Relaxed structures from a DFT study of the etch step (*N)SiF3 + COF2(g) → *N(COF) + SiF4(g) (COF2 breaking the last Si-N back bond; once the site has reacted with 2 HF) on amorphous Si3N4 with 4.3 F and 4.3 NH per nm²

They can include metastable forms, forms that only their symmetry keeps from distorting, and reference structures, such as a clean host or a free molecule. Many lattices were held, and may come from another functional. Learned potentials proposed many of the starting structures, and made any amorphous part.

A slab (1 C, 5 F, 20 H, 41 N, 1 O and 30 Si atoms), relaxed in r2SCAN+rVV10 with the first 39 atoms held:
98
Lattice="10.7284 0 0 0.5929 10.8538 0 0 0 25" pbc="T T F"
H 2.188 4.547 6
H 5.754 2.33 6.18
H 10.494 4.261 6.169
H 3.997 7.335 6.398
H 6.981 8.052 6.418
H 3.483 2.948 6.589
H 6.258 10.457 6.727
H 5.228 4.859 6.786
Si 1.007 4.577 6.898
H 1.956 8.568 7.009
H 10.335 1.802 7.179
N 3.734 6.919 7.282
Si 5.192 1.868 7.478
N 3.711 2.662 7.536
N 8.811 6.255 7.483
H 2.967 10.382 7.474
N 5.474 0.144 7.553
H 8.732 0.884 7.606
H 11.187 8.916 7.608
N 0.959 6.191 7.706
Si 7.428 7.49 7.714
N 8.138 0.096 7.828
Si 4.791 5.75 7.882
Si 2.231 7.385 7.867
N 10.335 8.554 8.019
N 1.193 3.546 8.275
Si 10.277 6.88 8.401
N 3.258 10.443 8.433
Si 10.619 2.415 8.501
N 6.178 6.616 8.522
Si 6.697 0.455 8.707
N 6.376 2.136 8.839
Si 2.889 3.427 8.774
Si 9.291 9.658 8.783
Si 8.696 4.95 8.914
N 7.897 8.588 8.904
N 9.094 3.269 8.985
N 3.942 4.813 9.137
N 2.371 7.853 9.543
N 0.529 1.144 9.6
Si 3.49 9.26 9.64
Si 2.247 0.789 9.656
Si 7.467 3.05 9.804
N 9.791 5.968 9.784
N 7.271 4.746 9.858
N 3.047 2.276 10.023
N 4.993 8.635 10.007
Si 6.66 8.911 10.049
Si 6.443 6.197 10.2
N 9.67 10.427 10.319
N 7.119 10.533 10.352
Si 3.945 5.078 10.826
Si 10.491 0.282 10.936
N 3.422 10.551 10.864
N 7.117 7.553 11.046
Si 1.972 7.059 11.092
N 5.037 6.272 11.23
N 2.308 5.338 11.273
N 7.692 2.536 11.423
Si 10.03 5.79 11.443
Si 8.442 10.314 11.535
Si 3.678 2.455 11.622
N 4.719 3.775 11.577
Si 4.709 7.909 11.599
N 11.108 7.103 11.7
N 10.487 4.135 11.783
N 0.984 9.792 11.793
N 3.057 7.966 12.127
N 4.762 1.256 12.192
N 10.134 1.387 12.195
Si 9.309 2.861 12.201
Si 4.519 10.631 12.226
Si 1.407 4.246 12.318
N 8.973 8.865 12.434
Si 6.451 1.763 12.482
H 5.064 4.07 12.487
N 8.738 6.031 12.542
Si 7.934 7.51 12.514
Si 10.66 8.58 12.49
N 5.433 9.195 12.512
N 2.294 2.798 12.598
N 7.319 0.369 12.873
Si 2.179 9.268 12.923
H 10.545 1.128 13.09
H 8.719 5.441 13.364
H 5.606 9.058 13.503
N 3.298 10.463 13.526
H 2.454 2.723 13.601
F 6.28 2.746 13.725
F 8.922 3.196 13.715
H 7.557 0.053 13.802
F 1.343 4.93 13.769
F 7.036 7.516 13.839
N 0.922 8.645 13.924
C 2.301 0.49 14.467
H 1.037 7.859 14.551
O 1.217 0.7 14.922
F 3.366 1.239 14.911

A slab (1 C, 5 F, 20 H, 41 N, 1 O and 30 Si atoms), relaxed in r2SCAN+rVV10 with the first 39 atoms held:
98
Lattice="10.7284 0 0 0.5929 10.8538 0 0 0 25" pbc="T T F"
H 2.188 4.547 6
H 5.754 2.33 6.18
H 10.494 4.26 6.169
H 3.997 7.335 6.398
H 6.981 8.052 6.418
H 3.483 2.948 6.589
H 6.258 10.457 6.727
H 5.228 4.858 6.786
Si 1.007 4.578 6.898
H 1.956 8.568 7.009
H 10.335 1.802 7.178
N 3.734 6.919 7.282
Si 5.192 1.868 7.478
N 3.711 2.662 7.536
N 8.811 6.255 7.483
H 2.967 10.382 7.474
N 5.474 0.144 7.553
H 8.732 0.884 7.606
H 11.187 8.916 7.608
N 0.959 6.191 7.706
Si 7.428 7.49 7.714
N 8.138 0.096 7.828
Si 4.791 5.75 7.882
Si 2.231 7.385 7.867
N 10.335 8.554 8.019
N 1.193 3.546 8.276
Si 10.277 6.88 8.401
N 3.258 10.443 8.433
Si 10.619 2.415 8.501
N 6.178 6.616 8.522
Si 6.696 0.455 8.708
N 6.376 2.136 8.84
Si 2.89 3.427 8.774
Si 9.291 9.658 8.783
Si 8.696 4.95 8.914
N 7.897 8.588 8.904
N 9.094 3.269 8.985
N 3.942 4.813 9.137
N 2.371 7.853 9.543
Si 2.263 0.793 9.645
N 0.54 1.163 9.61
Si 3.483 9.26 9.641
Si 7.467 3.048 9.803
N 9.791 5.971 9.786
N 7.268 4.744 9.857
N 3.094 2.255 9.994
N 4.988 8.64 10.01
Si 6.656 8.905 10.046
Si 6.438 6.195 10.2
N 9.669 10.448 10.319
N 7.115 10.528 10.342
Si 3.923 5.091 10.828
Si 10.498 0.3 10.926
N 3.407 10.554 10.868
N 7.119 7.546 11.039
Si 1.963 7.075 11.101
N 5.029 6.277 11.224
N 2.291 5.357 11.275
N 7.687 2.542 11.426
Si 10.023 5.804 11.448
Si 8.43 10.333 11.523
Si 3.644 2.448 11.633
N 4.632 3.799 11.644
Si 4.702 7.913 11.604
N 11.096 7.126 11.705
N 10.475 4.151 11.798
N 0.977 9.81 11.787
N 3.048 7.984 12.131
N 4.766 1.261 12.168
N 10.202 1.431 12.199
Si 9.306 2.884 12.199
Si 4.536 10.631 12.201
Si 1.405 4.27 12.34
N 8.956 8.883 12.427
Si 6.442 1.784 12.491
N 8.733 6.045 12.548
Si 7.924 7.52 12.512
Si 10.648 8.603 12.49
N 5.461 9.198 12.497
N 2.239 2.794 12.567
H 4.961 4.089 12.56
H 1.603 2.037 12.808
N 7.379 0.424 12.878
Si 2.177 9.309 12.924
H 10.058 0.939 13.077
H 8.731 5.47 13.381
H 5.645 9.088 13.492
N 3.319 10.485 13.507
F 6.257 2.779 13.718
F 8.913 3.167 13.721
H 7.892 10.769 13.749
F 1.318 5.011 13.758
F 7.033 7.529 13.841
N 0.905 8.713 13.927
H 1.006 7.97 14.607
C 3.79 10.602 14.779
O 4.309 0.053 15.109
F 2.848 10.327 15.706

A slab (1 C, 5 F, 20 H, 41 N, 1 O and 30 Si atoms), relaxed in r2SCAN+rVV10 with the first 39 atoms held:
98
Lattice="10.7284 0 0 0.5929 10.8538 0 0 0 25" pbc="T T F"
H 2.188 4.547 6
H 5.754 2.33 6.18
H 10.494 4.261 6.169
H 3.997 7.335 6.398
H 6.981 8.052 6.418
H 3.483 2.948 6.589
H 6.258 10.457 6.727
H 5.228 4.859 6.786
Si 1.007 4.577 6.898
H 1.956 8.568 7.009
H 10.335 1.802 7.179
N 3.734 6.919 7.282
Si 5.192 1.868 7.478
N 3.711 2.662 7.536
N 8.811 6.255 7.483
H 2.967 10.382 7.474
N 5.474 0.144 7.553
H 8.732 0.884 7.606
H 11.187 8.916 7.608
N 0.959 6.191 7.706
Si 7.428 7.49 7.714
N 8.138 0.096 7.828
Si 4.791 5.75 7.882
Si 2.231 7.385 7.867
N 10.335 8.554 8.019
N 1.193 3.546 8.275
Si 10.277 6.88 8.401
N 3.258 10.443 8.433
Si 10.619 2.415 8.501
N 6.178 6.616 8.522
Si 6.697 0.455 8.707
N 6.376 2.136 8.839
Si 2.889 3.427 8.774
Si 9.291 9.658 8.783
Si 8.696 4.95 8.914
N 7.897 8.588 8.904
N 9.094 3.269 8.985
N 3.942 4.813 9.137
N 2.371 7.853 9.543
Si 2.263 0.793 9.647
N 0.541 1.162 9.609
Si 3.482 9.26 9.643
Si 7.467 3.049 9.801
N 9.791 5.971 9.786
N 7.267 4.745 9.857
N 3.095 2.255 9.994
N 4.988 8.641 10.011
Si 6.656 8.906 10.045
Si 6.437 6.195 10.201
N 9.668 10.448 10.317
N 7.114 10.529 10.342
Si 3.924 5.09 10.828
Si 10.499 0.296 10.925
N 3.408 10.554 10.871
N 7.117 7.548 11.04
Si 1.962 7.074 11.102
N 5.028 6.278 11.225
N 2.293 5.356 11.277
N 7.688 2.544 11.425
Si 10.024 5.802 11.448
Si 8.431 10.331 11.521
Si 3.648 2.448 11.631
N 4.636 3.798 11.642
Si 4.7 7.915 11.603
N 11.096 7.123 11.706
N 10.476 4.149 11.797
N 0.978 9.803 11.775
N 3.047 7.985 12.131
N 4.77 1.26 12.166
N 10.204 1.427 12.198
Si 9.308 2.881 12.198
Si 4.531 10.636 12.211
Si 1.406 4.269 12.342
N 8.955 8.882 12.426
Si 6.445 1.784 12.486
N 8.731 6.043 12.547
Si 7.925 7.519 12.512
Si 10.648 8.602 12.489
N 5.455 9.199 12.504
N 2.244 2.795 12.569
H 4.959 4.089 12.561
H 1.613 2.037 12.819
N 7.379 0.422 12.873
Si 2.174 9.31 12.921
H 10.069 0.938 13.08
H 8.73 5.469 13.381
H 5.622 9.064 13.498
N 3.311 10.493 13.507
F 6.259 2.768 13.722
F 8.913 3.164 13.72
F 1.315 5.008 13.759
F 7.033 7.528 13.841
H 7.936 10.783 13.755
N 0.9 8.726 13.923
H 0.993 8.021 14.642
C 3.557 10.681 14.834
F 4.217 0.385 14.987
O 2.895 10.442 15.79
